Relaxed structures: P-3m1 MgBr2(0001) on Fd-3m Si(111)

1 cell of MgBr2(0001) on 1 of Si(111), with [2-1-10] along [10-1]; the film is strained by +0.4% and +0.4% in the plane and +0.2% along its normal. The learned potential PET-MAD placed the film on the substrate, for up to three pairs of terminations. DFT then relaxed up to 6 Å on each side of the interface, with the rest of the substrate held and the rest of the film rigid, and the same atoms of each slab alone.

The interface (6 Br, 1 H, 3 Mg and 16 Si atoms), relaxed in r2SCAN+rVV10:
26
Lattice="3.8403 0 0 -1.9202 3.3258 0 0 0 56" pbc="T T F"
H 0.012 0.006 6.711
Si 0.009 0.004 8.204
Si 1.928 1.111 8.96
Si 1.929 1.112 11.31
Si 0.01 2.22 12.089
Si 0 2.217 14.436
Si 0 0 15.22
Si 0 0 17.571
Si 1.92 1.109 18.355
Si 1.92 1.109 20.707
Si 0 2.217 21.491
Si 0 2.217 23.843
Si 0 0 24.627
Si -1.913 3.32 26.99
Si 1.926 1.103 27.769
Si 1.913 1.114 30.144
Si -0.01 2.224 30.788
Br 1.913 3.323 33.831
Mg 1.914 1.104 35.323
Br -0.005 2.212 36.822
Br -1.908 3.31 40.137
Mg 1.933 1.093 41.63
Br 0.013 2.201 43.122
Br -1.903 3.311 46.342
Mg 1.935 1.095 47.831
Br 0.017 2.202 49.329

The strained slab of P-3m1 MgBr2(0001) alone (6 Br and 3 Mg atoms), relaxed in r2SCAN+rVV10:
9
Lattice="3.8403 0 0 -1.9202 3.3258 0 0 0 28.8" pbc="T T F"
Br -1.881 3.319 6.691
Mg 1.96 1.105 8.191
Br 0.039 2.209 9.681
Br -1.901 3.304 12.917
Mg 1.939 1.087 14.41
Br 0.019 2.195 15.902
Br -1.896 3.305 19.122
Mg 1.942 1.089 20.611
Br 0.023 2.196 22.109
